Relaxed structures: P-4m2 Ga2AsP(112) [zincblende (110)] on Fd-3m Si(100)

2 cells of Ga2AsP(112) on 6 of Si(100), with [11-1] along [011]; the film is strained by +4.1% and −2.1% in the plane and −1.0% along its normal. The learned potential PET-MAD placed the film on the substrate, for up to three pairs of terminations. DFT then relaxed up to 6 Å on each side of the interface, with the rest of the substrate held and the rest of the film rigid, and the same atoms of each slab alone.

The interface (24 As, 48 Ga, 12 H, 24 P and 102 Si atoms), relaxed in r2SCAN+rVV10:
210
Lattice="7.6806 0 0 0 11.5209 0 0 0 60.48" pbc="T T F"
H 1.923 1.66 6.935
H 5.763 1.66 6.935
H 1.923 5.5 6.935
H 5.763 5.5 6.935
H 1.923 9.34 6.935
H 5.763 9.34 6.935
H 1.915 3.691 8.085
H 5.755 3.691 8.085
H 1.915 7.531 8.085
H 5.755 7.531 8.085
H 1.915 11.371 8.085
H 5.755 11.371 8.085
Si 1.92 2.223 8.308
Si 5.76 2.223 8.308
Si 1.92 6.063 8.308
Si 5.76 6.063 8.308
Si 1.92 9.904 8.308
Si 5.76 9.904 8.308
Si 3.839 1.896 9.6
Si 7.679 1.896 9.6
Si 3.839 5.736 9.6
Si 7.679 5.736 9.6
Si 3.839 9.576 9.6
Si 7.679 9.576 9.6
Si 0 3.818 10.956
Si 3.841 3.818 10.956
Si 0 7.658 10.956
Si 3.841 7.658 10.956
Si 0 11.498 10.956
Si 3.841 11.498 10.956
Si 1.92 0.002 12.312
Si 5.76 0.002 12.312
Si 1.92 3.842 12.312
Si 5.76 3.842 12.312
Si 1.92 7.683 12.312
Si 5.76 7.683 12.312
Si 1.92 1.92 13.667
Si 5.76 1.92 13.667
Si 1.92 5.76 13.667
Si 5.76 5.76 13.667
Si 1.92 9.601 13.667
Si 5.76 9.601 13.667
Si 0 1.92 15.024
Si 3.84 1.92 15.024
Si 0 5.76 15.024
Si 3.84 5.76 15.024
Si 0 9.601 15.024
Si 3.84 9.601 15.024
Si 0 0 16.382
Si 3.84 0 16.382
Si 0 3.84 16.382
Si 3.84 3.84 16.382
Si 0 7.681 16.382
Si 3.84 7.681 16.382
Si 1.92 0 17.74
Si 5.76 0 17.74
Si 1.92 3.84 17.74
Si 5.76 3.84 17.74
Si 1.92 7.681 17.74
Si 5.76 7.681 17.74
Si 1.92 1.92 19.098
Si 5.76 1.92 19.098
Si 1.92 5.76 19.098
Si 5.76 5.76 19.098
Si 1.92 9.601 19.098
Si 5.76 9.601 19.098
Si 0 1.92 20.455
Si 3.84 1.92 20.455
Si 0 5.76 20.455
Si 3.84 5.76 20.455
Si 0 9.601 20.455
Si 3.84 9.601 20.455
Si 0 0 21.813
Si 3.84 0 21.813
Si 0 3.84 21.813
Si 3.84 3.84 21.813
Si 0 7.681 21.813
Si 3.84 7.681 21.813
Si 1.92 0 23.171
Si 5.76 0 23.171
Si 1.92 3.84 23.171
Si 5.76 3.84 23.171
Si 1.92 7.681 23.171
Si 5.76 7.681 23.171
Si 1.92 1.92 24.529
Si 5.76 1.92 24.529
Si 1.92 5.76 24.529
Si 5.76 5.76 24.529
Si 1.92 9.601 24.529
Si 5.76 9.601 24.529
Si 3.842 1.947 25.794
Si 0 1.927 25.921
Si 3.837 5.718 25.887
Si 0.001 9.574 25.931
Si 3.842 9.635 25.856
Si 7.674 5.766 25.953
Si 3.856 0.096 27.141
Si 3.812 7.693 27.141
Si 3.854 3.745 27.234
Si 0.025 0 27.276
Si 7.651 3.822 27.339
Si 7.673 7.681 27.374
Si 5.724 0.02 28.556
Si 2.003 0.074 28.562
Si 1.957 3.847 28.62
Si 5.636 7.619 28.595
Si 5.704 3.727 28.721
Si 2.004 7.71 28.651
Si 5.018 9.636 29.658
Si 2.66 5.735 29.763
Si 5.065 5.672 29.837
Si 2.626 9.709 29.81
Si 1.975 1.975 30.036
Si 5.707 1.75 30.157
P 3.723 1.563 31.529
As 0.14 1.437 31.553
Ga 5.751 9.259 31.826
Ga 2.147 10.946 31.85
Ga 2.052 6.237 31.972
As 7.616 7.493 32.008
Ga 5.747 5.93 32.117
P 4.025 7.513 32.334
Ga 0.052 2.887 33.717
Ga 3.853 2.954 33.652
As 1.931 4.459 33.735
P 5.815 4.272 33.797
P 5.865 10.015 34.09
As 1.937 10.078 34.094
Ga 0.024 8.543 34.162
Ga 3.929 8.707 34.273
As 3.865 1.536 35.735
Ga 5.851 0.12 35.812
P 0.064 1.542 35.767
Ga 5.84 5.676 35.78
Ga 1.92 0.09 35.937
Ga 1.92 5.667 35.879
P 0.056 7.093 35.964
As 3.869 7.084 36.001
Ga 0.069 2.885 37.76
Ga 3.853 2.869 37.836
P 1.966 4.321 37.802
As 5.798 4.331 37.795
Ga 0.069 8.646 37.76
Ga 3.853 8.63 37.836
P 1.966 10.082 37.802
As 5.798 10.091 37.795
Ga 1.98 0.005 39.702
P 3.876 1.441 39.744
As 0.028 1.45 39.737
Ga 1.98 5.765 39.702
As 0.028 7.211 39.737
P 3.876 7.202 39.744
Ga 5.764 5.75 39.778
Ga 5.764 11.51 39.778
Ga 3.89 2.885 41.644
Ga 3.89 8.646 41.644
Ga 7.674 2.869 41.72
As 1.938 4.331 41.678
P 5.787 4.321 41.686
Ga 7.674 8.63 41.72
As 1.938 10.091 41.678
P 5.787 10.082 41.686
Ga 5.8 0.005 43.586
P 0.016 1.441 43.628
As 3.849 1.45 43.62
Ga 5.8 5.765 43.586
P 0.016 7.202 43.628
As 3.849 7.211 43.62
Ga 1.904 5.75 43.661
Ga 1.904 11.51 43.661
Ga 0.03 2.885 45.528
Ga 0.03 8.646 45.528
Ga 3.814 2.869 45.603
P 1.927 4.321 45.57
As 5.759 4.331 45.562
Ga 3.814 8.63 45.603
P 1.927 10.082 45.57
As 5.759 10.091 45.562
Ga 1.94 0.005 47.47
P 3.837 1.441 47.512
As 7.669 1.45 47.504
Ga 5.724 5.75 47.545
Ga 1.94 5.765 47.47
P 3.837 7.202 47.512
As 7.669 7.211 47.504
Ga 5.724 11.51 47.545
Ga 3.862 2.882 49.407
Ga 3.862 8.643 49.407
Ga 7.645 2.902 49.452
P 5.75 4.341 49.467
As 1.918 4.358 49.454
Ga 7.645 8.663 49.452
As 1.918 10.119 49.454
P 5.75 10.102 49.467
As 3.841 1.436 51.396
P 7.665 1.441 51.358
Ga 5.796 5.738 51.442
As 3.841 7.196 51.396
P 7.665 7.201 51.358
Ga 5.796 11.499 51.442
Ga 1.872 0.011 51.479
Ga 1.872 5.771 51.479
Ga 0.004 3.236 52.86
Ga 3.808 3.32 52.895
Ga 0.004 8.996 52.86
Ga 3.808 9.081 52.895
P 1.876 4.451 53.457
P 1.876 10.212 53.457
As 5.78 4.495 53.583
As 5.78 10.255 53.583

The strained slab of P-4m2 Ga2AsP(112) [zincblende (110)] alone (24 As, 48 Ga and 24 P atoms), relaxed in r2SCAN+rVV10:
96
Lattice="7.6806 0 0 0 11.5209 0 0 0 35.84" pbc="T T F"
As 0.009 1.615 6.99
As 0.009 7.376 6.99
P 3.924 1.562 7.111
P 3.925 7.322 7.111
Ga 5.792 0.349 7.724
Ga 1.984 0.451 7.684
Ga 5.793 6.109 7.724
Ga 1.984 6.212 7.685
Ga 0.005 2.846 9.133
Ga 3.927 2.892 9.081
Ga 0.005 8.606 9.133
Ga 3.927 8.652 9.081
As 1.953 4.316 9.172
P 5.819 4.311 9.211
As 1.953 10.076 9.172
P 5.819 10.071 9.211
Ga 5.834 0.027 11.113
P 0.049 1.463 11.11
As 3.873 1.475 11.107
Ga 5.834 5.788 11.113
P 0.049 7.223 11.11
As 3.873 7.235 11.107
Ga 1.929 5.759 11.171
Ga 1.929 11.519 11.171
Ga 0.065 2.888 13.027
Ga 0.065 8.649 13.027
Ga 3.849 2.873 13.103
P 1.962 4.324 13.069
As 5.794 4.334 13.062
Ga 3.849 8.633 13.103
P 1.962 10.085 13.069
As 5.794 10.094 13.062
Ga 1.976 0.008 14.969
P 3.872 1.444 15.011
As 0.024 1.454 15.004
Ga 1.976 5.769 14.969
Ga 5.76 5.753 15.045
As 0.024 7.214 15.004
P 3.872 7.205 15.011
Ga 5.76 11.513 15.045
Ga 3.886 2.888 16.911
As 1.934 4.334 16.946
Ga 3.886 8.649 16.911
As 1.934 10.094 16.946
Ga 7.67 2.873 16.987
P 5.782 4.324 16.953
Ga 7.67 8.633 16.987
P 5.782 10.085 16.953
Ga 5.796 0.008 18.853
P 0.012 1.444 18.895
As 3.845 1.454 18.888
Ga 1.9 5.753 18.929
Ga 5.796 5.769 18.853
P 0.012 7.205 18.895
As 3.845 7.214 18.888
Ga 1.9 11.513 18.929
Ga 0.026 2.888 20.795
P 1.923 4.324 20.837
As 5.755 4.334 20.83
Ga 0.026 8.649 20.795
P 1.923 10.085 20.837
As 5.755 10.094 20.83
Ga 3.81 2.873 20.871
Ga 3.81 8.633 20.871
Ga 1.936 0.008 22.737
Ga 1.936 5.769 22.737
P 3.833 1.444 22.779
As 7.665 1.454 22.772
Ga 5.72 5.753 22.813
P 3.833 7.205 22.779
As 7.665 7.214 22.772
Ga 5.72 11.513 22.813
Ga 3.858 2.885 24.675
Ga 7.641 2.905 24.72
P 5.746 4.344 24.734
As 1.914 4.361 24.721
Ga 3.858 8.646 24.675
Ga 7.641 8.666 24.72
As 1.914 10.122 24.721
P 5.746 10.105 24.734
P 7.661 1.444 26.626
P 7.661 7.204 26.626
Ga 1.868 0.014 26.746
As 3.837 1.439 26.663
Ga 5.792 5.741 26.71
Ga 1.868 5.775 26.746
As 3.837 7.2 26.663
Ga 5.792 11.502 26.71
Ga 0 3.239 28.127
Ga 0 8.999 28.127
Ga 3.804 3.323 28.163
Ga 3.804 9.084 28.163
P 1.872 4.455 28.725
P 1.872 10.215 28.725
As 5.776 4.498 28.85
As 5.776 10.258 28.85
